Relaxed point defects in Mg8ZnN6 (P63/mcm)

Each is one defect in a periodic cell, named by the atoms that it adds and removes. Nearby atoms may have rearranged, and its site needn't be the most stable one. Unless it was free, the lattice is the bulk crystal's, which may come from another functional.

Zn in place of one N atom (Mg48N35Zn7, charge -3), relaxed in r2SCAN:
90
Lattice="8.9121 5.1454 0 0 10.2908 0 0 0 12.1677" pbc="T T T"
N 5.832 6.808 0.031
N 0.002 10.165 0.003
N 5.853 10.34 0.002
Mg 4.952 11.983 0.948
Mg 2.159 3.484 0.994
Mg 4.93 5.155 0.954
Mg 7.866 6.679 0.997
Mg 1.993 6.816 0.985
Mg 4.986 8.611 0.988
Mg 1.94 10.31 0.984
Mg 7.827 10.443 0.982
Mg 7.943 13.729 0.95
Mg 0.006 3.423 2.713
Mg 5.943 3.43 3.012
N 4.946 5.148 3.049
Mg 5.938 6.867 3.043
Mg 2.971 8.579 3.046
Mg 2.968 12.003 3.045
N 4.955 12.001 3.04
N 7.929 13.726 3.046
N 2.04 3.449 3.105
Zn 2.977 5.146 3.078
Zn 8.91 5.144 3.073
N 7.905 6.808 3.107
Mg 0.009 6.859 3.066
N 1.998 6.858 3.069
N 4.951 8.594 3.073
N 1.969 10.285 3.069
Zn 5.944 10.295 3.056
N 7.888 10.327 3.089
Mg 1.949 3.451 5.102
Mg 4.933 5.144 5.11
Mg 1.99 6.833 5.13
Mg 7.954 6.878 5.106
Mg 4.976 8.599 5.132
Mg 7.919 10.247 5.094
Mg 1.95 10.305 5.129
Mg 4.965 11.987 5.102
Mg 7.931 13.741 5.107
N 0 3.43 6.082
N 2.973 5.147 6.08
N 0 6.863 6.073
N 5.936 6.855 6.098
N 2.97 8.576 6.084
N 0 10.288 6.087
N 5.939 10.292 6.08
N 2.973 12.002 6.083
N 5.942 13.72 6.077
Mg 3.937 3.446 7.035
Mg 6.964 5.142 7.036
Mg 6.921 11.97 7.032
Mg 0.954 1.734 7.069
Mg 0.992 5.104 7.06
Mg 3.938 6.84 7.057
Mg 0.984 8.596 7.055
Mg 6.966 8.602 7.063
Mg 3.979 10.289 7.061
N 0.998 1.663 9.073
Mg 2.968 1.721 9.13
N 3.96 3.442 9.095
Zn 2.97 5.146 9.099
N 6.942 5.132 9.097
N 1.029 5.184 9.059
N 3.958 6.85 9.119
Mg 5.944 6.853 9.077
N 0.984 8.579 9.116
N 6.872 8.586 9.06
Zn 0.001 10.287 9.091
N 3.963 10.29 9.124
Zn 5.935 10.287 9.099
N 6.915 11.995 9.091
Mg 8.905 12.005 9.104
Mg 5.939 13.718 9.126
Mg 2.969 8.574 9.158
Mg 8.905 8.583 9.453
Mg 1.027 1.528 11.177
Mg 3.924 3.456 11.18
Mg 6.971 5.164 11.181
Mg 1.107 5.291 11.171
Mg 3.969 6.835 11.214
Mg 0.968 8.582 11.212
Mg 6.75 8.585 11.172
Mg 3.982 10.299 11.216
Mg 6.92 11.953 11.175
Zn 0.001 3.428 12.166
N 3.083 5.202 12.154
N 2.972 8.577 12.162
N 3.059 11.955 12.16
N 8.908 12.122 12.157
N 5.94 13.716 12.165

Zn in place of one N atom (Mg48N35Zn7, charge +2, atomic moments summing to 0.5 μB), relaxed in r2SCAN:
90
Lattice="8.9121 5.1454 0 0 10.2908 0 0 0 12.1677" pbc="T T T"
N 2.975 5.165 0.035
N 5.935 10.293 0.002
N 5.937 6.87 0.199
N 2.954 11.985 0.193
N 8.903 11.995 0.199
Mg 1.953 10.147 0.686
Mg 8.044 6.918 0.918
Mg 2.129 6.989 0.948
Mg 7.857 10.129 0.943
Mg 7.864 13.799 0.885
Mg 1.901 3.536 0.958
Mg 4.925 5.034 0.96
Mg 4.836 8.707 0.966
Mg 5.056 12.031 0.958
Mg 8.889 11.891 2.643
Mg 5.902 6.91 2.684
Mg 2.94 11.978 2.711
Zn 1.165 9.057 2.818
N 2.004 3.437 3.032
Zn 2.994 5.15 3.034
N 4.974 5.167 3.039
N 7.871 6.995 3.043
Zn 5.968 10.336 3.028
N 7.908 10.273 3.039
N 4.906 11.973 3.039
N 7.976 13.672 3.043
Zn 8.152 5.228 3.113
N 1.945 6.967 3.074
N 5.036 8.63 3.054
Mg 0.036 3.475 3.307
Mg 5.89 13.682 3.339
Mg 3.246 8.388 3.674
Mg 2.118 3.387 5.114
Mg 4.947 5.276 5.115
Mg 5.29 8.571 5.147
Mg 7.909 10.411 5.125
Mg 4.849 11.893 5.12
Mg 1.833 6.731 5.16
Mg 7.865 6.864 5.182
Mg 1.913 10.383 5.216
Mg 8.043 13.65 5.179
N 0.022 3.443 5.933
N 3.011 8.553 5.881
N 5.951 13.712 5.876
N 2.981 5.142 6.054
N 8.9 5.148 6.091
N 5.98 10.299 6.1
N 5.984 6.873 6.246
N 2.967 11.986 6.228
N 0.003 6.852 6.252
Mg 3.872 6.891 7.041
Mg 0.891 1.755 7.085
Mg 4.046 3.512 7.052
Mg 1.049 5.01 7.087
Mg 6.976 5.05 7.058
Mg 1.07 8.637 7.082
Mg 7.064 8.692 7.12
Mg 4.022 10.152 7.057
Mg 6.811 12.02 7.067
Mg 5.949 6.864 8.854
Mg 2.979 11.997 8.871
Mg 8.91 11.993 8.858
Zn 0 0.003 9.135
N 0.988 1.715 9.12
N 3.958 3.432 9.119
N 1.01 5.147 9.145
Zn 2.98 5.148 9.119
N 6.938 5.143 9.113
N 3.964 6.843 9.099
N 0.984 8.574 9.102
N 6.932 8.583 9.144
N 3.981 10.281 9.097
Zn 5.947 10.289 9.111
N 6.927 11.991 9.125
Mg 5.947 13.719 9.346
Mg 0.003 3.444 9.39
Mg 2.977 8.568 9.407
Mg 0.84 8.503 11.124
Mg 4.055 10.394 11.134
Mg 1.04 1.678 11.157
Mg 3.862 3.423 11.184
Mg 1.031 5.266 11.209
Mg 6.94 5.265 11.166
Mg 4.054 6.775 11.168
Mg 6.792 8.543 11.184
Mg 6.992 11.904 11.183
N 3.005 8.573 11.87
N 0.002 3.436 12.02
N 5.937 13.716 12.042
N 8.88 5.165 12.065

Zn in place of one N atom (Mg48N35Zn7, charge -2, atomic moments summing to 0.5 μB), relaxed in r2SCAN:
90
Lattice="8.9121 5.1454 0 0 10.2908 0 0 0 12.1677" pbc="T T T"
N 5.943 3.432 0
N 3.046 5.187 0.005
N 0.004 6.947 0.03
N 5.838 10.35 0.002
Mg 2.185 3.413 1.008
Mg 4.937 5.158 0.956
Mg 7.868 6.665 1.021
Mg 2.004 6.834 0.996
Mg 4.975 8.615 0.994
Mg 1.952 10.301 0.996
Mg 7.757 10.439 1.008
Mg 4.945 11.983 0.958
Mg 7.941 13.737 0.959
Mg 0 3.424 2.747
Mg 5.942 3.432 3.017
N 4.944 5.151 3.043
N 4.956 12.002 3.048
N 7.929 13.729 3.048
N 2.034 3.445 3.097
Zn 2.975 5.144 3.074
N 7.908 6.809 3.1
Mg 0.009 6.861 3.053
N 1.997 6.854 3.071
Mg 5.937 6.868 3.083
Mg 2.971 8.575 3.078
N 4.952 8.594 3.072
Zn 0 10.286 3.087
N 1.968 10.282 3.073
Zn 5.938 10.295 3.082
N 7.888 10.328 3.094
Mg 2.971 11.996 3.096
Mg 1.948 3.457 5.104
Mg 4.927 5.141 5.11
Mg 1.984 6.828 5.134
Mg 7.959 6.878 5.105
Mg 4.977 8.6 5.135
Mg 1.945 10.3 5.136
Mg 7.922 10.254 5.104
Mg 4.971 11.991 5.113
Mg 7.932 13.737 5.113
N 0.001 3.429 6.082
N 5.942 3.43 6.083
N 2.971 5.146 6.083
N 8.911 5.144 6.082
N 0 6.862 6.098
N 5.938 6.856 6.076
N 2.97 8.573 6.077
N 5.939 10.291 6.082
N 2.972 12.003 6.08
Mg 3.936 3.453 7.028
Mg 6.963 5.152 7.032
Mg 6.919 11.971 7.029
Mg 0.949 1.73 7.062
Mg 0.996 5.099 7.062
Mg 3.945 6.841 7.053
Mg 0.985 8.601 7.054
Mg 6.964 8.595 7.058
Mg 3.978 10.281 7.05
N 1.002 1.663 9.074
Mg 2.977 1.72 9.082
N 3.96 3.444 9.09
Mg 5.94 3.43 9.092
Zn 2.973 5.146 9.087
N 6.945 5.135 9.095
N 1.027 5.182 9.067
N 3.957 6.848 9.119
Mg 5.944 6.853 9.099
N 0.982 8.578 9.12
N 6.879 8.586 9.063
Zn 0.002 10.286 9.091
N 3.965 10.287 9.115
Zn 5.933 10.292 9.074
N 6.915 11.996 9.092
Mg 8.902 12.007 9.06
Mg 2.969 8.573 9.152
Mg 8.911 8.581 9.419
Mg 1.101 5.309 11.147
Mg 6.726 8.659 11.149
Mg 1.096 1.531 11.161
Mg 3.936 3.448 11.168
Mg 6.966 5.141 11.17
Mg 3.96 6.834 11.206
Mg 0.967 8.576 11.209
Mg 3.98 10.306 11.205
Mg 6.912 11.963 11.169
N 5.872 6.819 12.153
N 2.971 8.571 12.159
Zn 8.909 8.576 12.166
N -0.001 10.195 12.154
N 3.065 11.952 12.159

One Mg vacancy (Mg111N84Zn14, charge -2), relaxed in r2SCAN:
209
Lattice="5.9414 0 -12.1677 2.9707 15.4362 0 14.8535 5.1454 0" pbc="T T T"
N 8.92 5.208 -12.158
N 14.84 5.155 -12.154
N 11.883 6.866 -12.154
N 17.766 6.873 -12.158
N 14.845 8.569 -12.153
N 11.887 10.234 -12.163
N 20.791 12.02 -12.151
N 20.731 18.853 -12.156
N 8.906 8.584 -12.146
N 20.789 8.592 -12.143
N 17.824 10.285 -12.146
N 8.9 11.995 -12.14
N 17.823 13.717 -12.104
N 14.859 15.435 -12.133
N 20.782 15.436 -12.148
N 17.807 17.147 -12.107
Mg 7.96 3.494 -11.236
Mg 13.856 3.469 -11.174
Mg 16.775 5.146 -11.181
Mg 10.878 5.174 -11.174
Mg 13.868 6.84 -11.174
Mg 19.789 6.787 -11.207
Mg 7.941 6.86 -11.175
Mg 10.912 8.591 -11.173
Mg 16.834 8.588 -11.175
Mg 7.89 10.298 -11.183
Mg 13.844 10.266 -11.181
Mg 19.777 10.291 -11.186
Mg 10.926 11.942 -11.238
Mg 16.838 11.962 -11.173
Mg 13.894 13.688 -11.236
Mg 19.816 13.749 -11.172
Mg 16.784 15.435 -11.165
Mg 19.796 17.131 -11.173
Mg 13.893 17.188 -11.232
Mg 22.755 18.94 -11.208
Mg 8.821 1.594 -9.414
Mg 11.791 13.851 -9.429
Mg 5.945 3.402 -9.174
N 7.941 3.412 -9.157
Mg 8.914 12.038 -9.173
N 10.909 12.035 -9.158
N 13.813 13.731 -9.16
Zn 9.008 15.434 -9.197
Zn 14.8 15.439 -9.167
N 13.813 17.142 -9.153
N 4.95 1.679 -9.133
Mg 11.851 3.419 -9.08
N 13.846 3.442 -9.101
Zn 8.898 5.122 -9.114
Zn 14.836 5.14 -9.091
N 16.796 5.144 -9.107
N 10.874 5.159 -9.103
N 7.929 6.849 -9.105
N 13.865 6.85 -9.098
Mg 5.936 6.858 -9.091
Mg 11.878 6.874 -9.071
Mg 17.824 6.85 -9.103
Mg 8.908 8.587 -9.086
N 10.9 8.606 -9.099
Mg 14.849 8.576 -9.083
N 16.835 8.582 -9.104
N 7.906 10.306 -9.108
Zn 11.869 10.329 -9.112
N 13.843 10.287 -9.11
Zn 17.822 10.283 -9.099
N 19.791 10.281 -9.111
Mg 14.826 12.021 -9.098
N 16.825 11.985 -9.1
Mg 17.807 13.72 -9.122
N 19.802 13.734 -9.099
N 7.915 13.758 -9.132
N 16.786 15.431 -9.102
Zn 20.789 15.444 -9.097
Mg 17.801 17.146 -9.111
N 19.793 17.14 -9.103
Mg 20.789 18.869 -9.104
N 10.861 15.438 -8.838
Mg 4.986 1.64 -7.055
Mg 7.953 3.351 -7.077
Mg 10.923 12.094 -7.076
Mg 7.953 13.797 -7.054
Mg 13.764 13.767 -7.082
Mg 13.78 17.106 -7.07
Mg 4.928 5.104 -7.041
Mg 10.86 5.143 -7.032
Mg 16.802 5.142 -7.026
Mg 7.932 6.83 -7.038
Mg 13.894 6.835 -7.018
Mg 10.916 8.624 -7.027
Mg 16.843 8.575 -7.028
Mg 7.899 10.339 -7.039
Mg 13.826 10.296 -7.04
Mg 16.826 11.97 -7.031
Mg 19.795 13.759 -7.03
Mg 16.768 15.433 -7.045
Mg 19.797 17.153 -7.032
Mg 16.851 18.883 -7.026
Mg 10.89 15.438 -6.903
N 5.943 3.408 -6.069
N 11.87 3.429 -6.088
N 8.911 5.14 -6.084
N 14.848 5.144 -6.056
N 17.814 6.85 -6.086
N 5.935 6.856 -6.074
N 11.885 6.873 -6.069
N 8.91 8.591 -6.074
N 14.853 8.568 -6.082
N 5.927 10.307 -6.069
N 11.888 10.307 -6.074
N 17.817 10.276 -6.065
N 8.913 12.033 -6.066
N 14.835 11.998 -6.083
N 5.926 13.73 -6.083
N 17.802 13.72 -6.054
N 14.825 15.433 -6.083
N 17.805 17.156 -6.077
N 8.879 15.437 -5.974
N 11.881 13.721 -5.901
N 11.881 17.155 -5.902
Mg 6.87 1.687 -5.054
Mg 3.943 3.406 -5.098
Mg 9.886 3.464 -5.093
Mg 6.968 5.107 -5.123
Mg 12.9 5.142 -5.093
Mg 3.94 6.824 -5.116
Mg 9.889 6.845 -5.113
Mg 6.914 8.616 -5.12
Mg 12.895 8.608 -5.084
Mg 9.945 10.338 -5.118
Mg 15.847 10.255 -5.089
Mg 6.908 12.03 -5.099
Mg 12.857 11.977 -5.088
Mg 15.777 13.736 -5.119
Mg 9.841 13.752 -5.052
Mg 12.938 15.438 -5.053
Mg 18.806 15.476 -5.098
Mg 15.816 17.129 -5.102
Mg 15.849 6.815 -5.031
Mg 6.922 15.437 -5.029
Mg 18.808 18.911 -5.035
Mg 5.938 6.855 -3.071
Mg 8.904 8.591 -3.06
Mg 11.876 13.722 -3.103
Mg 17.809 13.73 -3.076
Mg 11.87 17.147 -3.106
Mg 5.95 3.433 -3.005
N 9.879 3.446 -3.018
N 3.968 3.473 -3.04
N 6.952 5.149 -3.041
N 12.846 5.148 -3.044
Zn 2.965 5.154 -3.042
Zn 8.915 5.153 -3.032
N 15.855 6.823 -2.952
N 3.948 6.861 -3.041
N 9.881 6.863 -3.04
Mg 11.87 6.873 -3.041
N 6.916 8.584 -3.044
N 12.881 8.585 -3.01
N 3.956 10.303 -3.025
Zn 5.923 10.285 -3.047
N 9.93 10.29 -3.037
Zn 11.896 10.283 -3.017
N 15.851 10.283 -3.017
N 6.935 11.965 -3.041
Mg 8.918 12.002 -3.003
N 12.863 11.991 -3.01
Mg 14.847 11.998 -3.013
N 9.886 13.737 -2.992
N 15.821 13.732 -3.034
N 12.891 15.437 -2.991
Zn 14.856 15.444 -2.993
N 9.881 17.132 -2.995
N 15.835 17.144 -3.016
Mg 14.835 18.862 -3.02
N 18.819 18.904 -2.956
Zn 14.822 5.147 -2.893
Mg 14.877 8.537 -2.881
Mg 5.951 13.697 -2.855
N 6.913 15.435 -2.94
Zn 8.862 15.433 -2.942
Mg 17.831 17.193 -2.907
Mg 2.987 1.74 -2.848
Mg 9.856 3.435 -0.95
Mg 3.984 3.534 -0.963
Mg 12.813 5.149 -0.971
Mg 6.964 5.162 -0.96
Mg 9.871 6.85 -0.96
Mg 3.946 6.864 -0.964
Mg 6.914 8.58 -0.965
Mg 3.979 10.269 -0.953
Mg 9.939 10.276 -0.957
Mg 6.948 11.906 -0.965
Mg 15.827 13.75 -0.953
Mg 12.849 8.585 -0.932
Mg 15.874 10.317 -0.944
Mg 12.845 12 -0.945
Mg 9.91 13.742 -0.942
Mg 12.868 15.437 -0.939
Mg 9.905 17.126 -0.945
Mg 15.812 17.145 -0.931
Mg 1.058 1.552 -0.789
Mg 4.022 13.879 -0.793
Mg 6.819 15.436 -0.788
N 3.065 1.881 -0.062
N 14.669 5.145 -0.085
N 6.033 13.558 -0.058
N 5.974 3.476 -0.003
N 8.949 11.962 0
